Relaxed surfaces of Li3SbAs2O9 (P-3)

Miller indices refer to the conventional cell with roughly a = 4.9 Å, c = 14.1 Å. A slab's termination, or an adsorbate's site, needn't be the most stable one. Unless it was free, the lattice is the bulk crystal's, which may come from another functional.

A (11-20) slab (20 As, 30 Li, 90 O and 10 Sb atoms), relaxed in r2SCAN+rVV10 with the first 48 atoms held:
150
Lattice="8.5646 0 0 0 14.1264 0 0 0 26.1944" pbc="T T F"
O 4.246 6.04 11.242
O 6.999 1.276 11.311
O 1.466 10.71 11.271
O 4.471 1.276 11.398
O 1.625 6.04 11.521
O 4.109 10.71 11.504
O 1.377 1.276 11.637
O 6.976 6.04 11.584
O 7.271 10.71 11.571
O 5.871 8.087 12.138
O 2.905 12.851 12.085
O 0.173 3.417 12.218
O 5.575 3.417 12.151
O 2.657 8.087 12.201
O 8.376 12.851 12.324
O 5.848 12.851 12.411
O 2.816 3.417 12.451
O 0.036 8.087 12.48
Li 7.137 0.365 13.097
Sb 4.282 2.23 13.097
As 1.427 2.443 13.097
Li 7.137 4.231 13.097
Li 4.282 5.261 13.097
As 1.427 6.983 13.097
As 7.137 7.144 13.097
Li 4.282 8.865 13.097
Li 1.427 9.896 13.097
As 7.137 11.683 13.097
Sb 4.282 11.896 13.097
Li 1.427 13.762 13.097
O 8.528 6.04 13.714
O 5.749 10.71 13.744
O 2.717 1.276 13.784
O 0.188 1.276 13.871
O 5.908 6.04 13.993
O 2.989 10.71 14.044
O 8.391 10.71 13.976
O 5.659 1.276 14.11
O 2.693 6.04 14.057
O 1.293 3.417 14.623
O 1.589 8.087 14.61
O 7.187 12.851 14.557
O 4.456 3.417 14.69
O 6.939 8.087 14.673
O 4.094 12.851 14.796
O 7.098 3.417 14.923
O 1.565 12.851 14.883
O 4.319 8.087 14.953
Li 7.292 2.992 6.343
O 5.567 2.538 6.665
O 0.47 2.711 6.758
O 2.96 12.528 6.837
O 8.363 12.118 7.039
O 2.526 7.743 7.134
O 6.093 7.718 7.108
O 2.868 3.537 7.521
O 5.884 13.047 7.472
Li 0.82 10.325 7.603
Li 4.313 8.113 7.738
O 0.071 8.438 7.749
Li 1.41 13.215 7.699
Sb 4.336 2.329 8.008
As 1.453 2.51 8.06
As 7.129 11.882 8.138
Sb 4.243 12.066 8.058
Li 7.05 0.518 8.261
O 2.719 1.197 8.311
As 1.438 7.328 8.298
As 7.213 7.455 8.272
O 5.747 10.749 8.337
O 8.552 6.199 8.475
Li 4.289 5.206 8.789
O 0.246 1.25 8.902
O 3.061 10.747 9.048
O 8.206 10.713 9.115
O 5.567 1.275 9.17
O 2.621 6.11 9.189
O 6.043 6.072 9.182
O 1.264 3.418 9.583
O 7.247 12.967 9.581
O 4.463 3.43 9.678
O 1.597 8.188 9.834
O 4.13 12.872 9.842
O 7.084 3.365 9.945
O 6.957 8.209 9.853
O 1.574 12.814 9.873
Li 7.783 5.145 10.007
O 4.332 8.07 9.998
Li 5.672 9.862 10.492
Li 2.843 0.299 10.603
Sb 0.004 2.218 10.597
As 5.693 2.437 10.611
As 2.873 11.652 10.581
Sb 0.009 11.897 10.629
Li 2.541 4.357 10.74
As 5.703 7.001 10.672
As 2.854 7.14 10.676
Li 0.016 8.981 10.736
Li 5.696 13.791 10.654
Li 2.868 0.335 15.54
Li 8.549 5.146 15.458
As 5.711 6.986 15.518
As 2.861 7.126 15.522
Li 6.024 9.77 15.454
Sb 8.556 2.229 15.565
As 5.691 2.474 15.613
As 2.871 11.689 15.584
Sb 8.56 11.908 15.597
Li 5.722 13.827 15.592
Li 2.893 4.264 15.703
O 4.233 6.057 16.197
Li 0.782 8.981 16.188
O 1.481 10.762 16.25
O 6.99 1.313 16.321
O 1.607 5.917 16.341
O 4.435 1.255 16.353
O 6.968 5.938 16.36
O 4.101 10.697 16.516
O 1.318 1.16 16.614
O 7.301 10.708 16.611
O 5.944 8.016 17.006
O 2.522 8.055 17.012
O 2.997 12.852 17.025
O 0.358 3.413 17.08
O 5.503 3.379 17.147
O 8.318 12.876 17.293
Li 4.275 8.921 17.405
O 0.013 7.928 17.72
O 2.817 3.378 17.857
As 1.352 6.672 17.922
As 7.126 6.799 17.896
O 5.845 12.93 17.884
Li 1.514 13.609 17.933
Sb 4.322 2.06 18.137
As 1.435 2.244 18.057
As 7.112 11.616 18.134
Sb 4.229 11.797 18.186
O 8.493 5.689 18.446
Li 7.154 0.911 18.495
Li 4.252 6.013 18.457
Li 7.745 3.801 18.591
O 2.68 1.079 18.722
O 5.696 10.589 18.673
O 2.472 6.408 19.086
O 6.038 6.383 19.061
O 0.202 2.008 19.156
O 5.605 1.598 19.357
O 8.095 11.416 19.436
O 2.997 11.589 19.529
Li 1.272 11.135 19.851

A (11-20) slab (32 As, 48 Li, 144 O and 16 Sb atoms), relaxed in r2SCAN+rVV10 with the first 78 atoms held:
240
Lattice="8.5646 0 0 0 14.1264 0 0 0 33.6115" pbc="T T F"
O 8.528 6.04 13.714
O 5.749 10.71 13.744
O 2.717 1.276 13.784
O 0.188 1.276 13.871
O 5.908 6.04 13.993
O 2.989 10.71 14.044
O 8.391 10.71 13.976
O 5.659 1.276 14.11
O 2.693 6.04 14.057
O 1.293 3.417 14.623
O 1.589 8.087 14.61
O 7.187 12.851 14.557
O 4.456 3.417 14.69
O 6.939 8.087 14.673
O 4.094 12.851 14.796
O 7.098 3.417 14.923
O 1.565 12.851 14.883
O 4.319 8.087 14.953
Li 2.855 0.365 15.57
Sb 0 2.23 15.57
As 5.71 2.443 15.57
Li 2.855 4.231 15.57
Li 0 5.261 15.57
As 5.71 6.983 15.57
As 2.855 7.144 15.57
Li 0 8.865 15.57
Li 5.71 9.896 15.57
As 2.855 11.683 15.57
Sb 0 11.896 15.57
Li 5.71 13.762 15.57
O 4.246 6.04 16.186
O 1.466 10.71 16.216
O 4.471 1.276 16.343
O 6.999 1.276 16.256
O 4.109 10.71 16.449
O 1.625 6.04 16.466
O 6.976 6.04 16.529
O 7.271 10.71 16.516
O 1.377 1.276 16.582
O 2.905 12.851 17.029
O 5.575 3.417 17.095
O 2.657 8.087 17.146
O 5.871 8.087 17.083
O 0.173 3.417 17.163
O 8.376 12.851 17.268
O 2.816 3.417 17.395
O 0.036 8.087 17.425
O 5.848 12.851 17.356
Li 7.137 0.365 18.042
Sb 4.282 2.23 18.042
As 1.427 2.443 18.042
Li 7.137 4.231 18.042
Li 4.282 5.261 18.042
As 1.427 6.983 18.042
As 7.137 7.144 18.042
Li 4.282 8.865 18.042
Li 1.427 9.896 18.042
As 7.137 11.683 18.042
Sb 4.282 11.896 18.042
Li 1.427 13.762 18.042
O 2.717 1.276 18.728
O 8.528 6.04 18.659
O 5.749 10.71 18.689
O 0.188 1.276 18.815
O 5.908 6.04 18.938
O 8.391 10.71 18.921
O 2.693 6.04 19.001
O 2.989 10.71 18.989
O 5.659 1.276 19.054
O 7.187 12.851 19.502
O 1.293 3.417 19.568
O 4.456 3.417 19.635
O 1.589 8.087 19.555
O 6.939 8.087 19.618
O 4.094 12.851 19.741
O 1.565 12.851 19.828
O 7.098 3.417 19.868
O 4.319 8.087 19.898
Li 7.253 2.969 6.279
O 5.528 2.537 6.609
O 0.423 2.695 6.711
O 2.989 12.515 6.79
O 8.405 12.065 7.035
O 2.563 7.674 7.214
O 6.133 7.705 7.172
O 5.923 13.009 7.426
O 2.82 3.529 7.472
Li 0.893 10.305 7.671
Li 1.437 13.212 7.67
Li 4.345 8.107 7.781
O 0.117 8.409 7.823
Sb 4.296 2.332 7.953
As 1.419 2.489 8.002
Sb 4.272 12.044 8.006
As 7.159 11.848 8.122
Li 7.011 0.488 8.211
O 2.69 1.179 8.233
As 7.246 7.447 8.344
O 5.767 10.723 8.317
As 1.472 7.289 8.386
O 0.006 6.18 8.569
O 0.222 1.203 8.836
Li 4.33 5.221 8.871
O 3.07 10.727 8.994
O 5.514 1.252 9.11
O 8.214 10.693 9.133
O 2.644 6.083 9.3
O 6.058 6.081 9.261
O 1.234 3.371 9.539
O 4.447 3.421 9.627
O 7.254 12.951 9.554
O 1.589 12.801 9.825
O 4.146 12.853 9.785
O 7.07 3.315 9.905
O 1.634 8.178 9.907
O 6.975 8.221 9.917
Li 7.711 5.101 10.023
O 4.352 8.071 10.059
Sb 8.554 2.146 10.541
Li 5.713 9.888 10.484
As 2.899 11.638 10.529
Li 2.84 0.283 10.574
As 5.661 2.4 10.555
Sb 0.027 11.911 10.621
Li 5.699 13.759 10.632
Li 2.467 4.356 10.716
As 5.717 7.024 10.746
As 2.893 7.153 10.77
Li 0.044 9.001 10.764
O 6.961 1.211 11.228
O 1.493 10.713 11.236
O 4.281 6.047 11.338
O 4.416 1.282 11.364
O 4.149 10.715 11.456
O 1.384 1.243 11.587
O 1.661 6.061 11.612
O 6.989 6.065 11.644
O 7.265 10.75 11.571
O 2.92 12.831 12.013
O 5.568 3.383 12.086
O 0.169 3.343 12.15
O 5.878 8.102 12.225
O 2.702 8.111 12.298
O 8.387 12.865 12.312
O 2.795 3.401 12.435
O 5.844 12.856 12.414
O 0.05 8.104 12.529
Li 7.179 4.228 13.031
Li 7.134 0.375 13.078
Sb 4.279 2.234 13.082
As 1.412 2.427 13.077
As 1.424 6.984 13.131
As 7.162 7.142 13.133
Li 1.453 9.883 13.102
As 7.133 11.686 13.1
Sb 4.272 11.894 13.076
Li 1.453 13.745 13.08
Li 4.286 5.271 13.154
Li 4.316 8.882 13.155
Li 2.83 0.382 20.532
Sb 0.01 2.233 20.535
As 5.714 2.44 20.512
Li 2.829 4.244 20.51
Li 8.531 5.245 20.457
As 5.685 6.985 20.478
As 2.858 7.143 20.481
Li 8.561 8.855 20.457
As 2.87 11.699 20.535
Sb 0.003 11.893 20.529
Li 5.713 13.752 20.534
Li 5.668 9.898 20.58
O 4.232 6.022 21.083
O 7.002 1.271 21.198
O 1.487 10.726 21.177
O 4.46 1.262 21.3
O 1.581 6.015 21.314
O 6.969 6.025 21.387
O 7.279 10.743 21.526
O 4.113 10.783 21.461
O 1.362 1.295 21.598
O 5.581 3.376 22.041
O 2.621 8.066 21.999
O 5.858 8.062 21.968
O 2.898 12.884 22.024
O 0.133 3.411 22.156
O 8.431 12.844 22.248
O 0.001 8.08 22.273
O 2.789 3.414 22.375
O 5.886 12.916 22.383
Li 4.238 5.125 22.848
As 1.389 6.973 22.842
As 7.13 7.102 22.866
Li 1.816 9.771 22.895
Li 7.148 0.368 22.98
Sb 4.255 2.215 22.991
Li 1.443 13.844 23.038
As 1.384 2.489 23.082
Li 7.134 4.238 23.128
As 7.186 11.726 23.056
Sb 4.293 11.981 23.07
O 8.494 6.056 23.553
Li 5.136 9.025 23.589
O 2.649 5.948 23.704
O 5.872 5.905 23.694
O 5.777 10.811 23.706
O 0.136 1.274 23.826
O 2.693 1.326 23.786
O 8.4 10.705 23.984
O 5.593 1.176 24.058
O 3.048 10.756 24.073
O 1.638 8.044 24.312
O 6.789 8.046 24.35
O 4.633 3.433 24.479
O 7.333 12.875 24.501
O 1.213 3.399 24.617
Li 8.517 8.906 24.74
O 4.06 12.923 24.776
O 4.276 7.947 25.042
As 2.81 6.837 25.225
O 7.08 3.404 25.294
As 5.601 6.679 25.267
O 1.593 12.947 25.379
Li 5.836 13.638 25.401
As 5.688 2.278 25.489
Sb 0.011 2.082 25.605
As 2.864 11.638 25.609
Sb 8.551 11.794 25.659
O 4.165 5.717 25.789
Li 8.502 6.019 25.831
Li 2.845 0.915 25.942
Li 3.389 3.821 25.941
O 1.463 10.597 26.14
O 6.924 1.117 26.186
O 6.714 6.421 26.439
O 1.719 6.453 26.398
O 4.441 2.062 26.577
O 1.293 1.612 26.821
O 3.859 11.431 26.901
O 7.319 11.589 27.002
Li 5.594 11.157 27.333
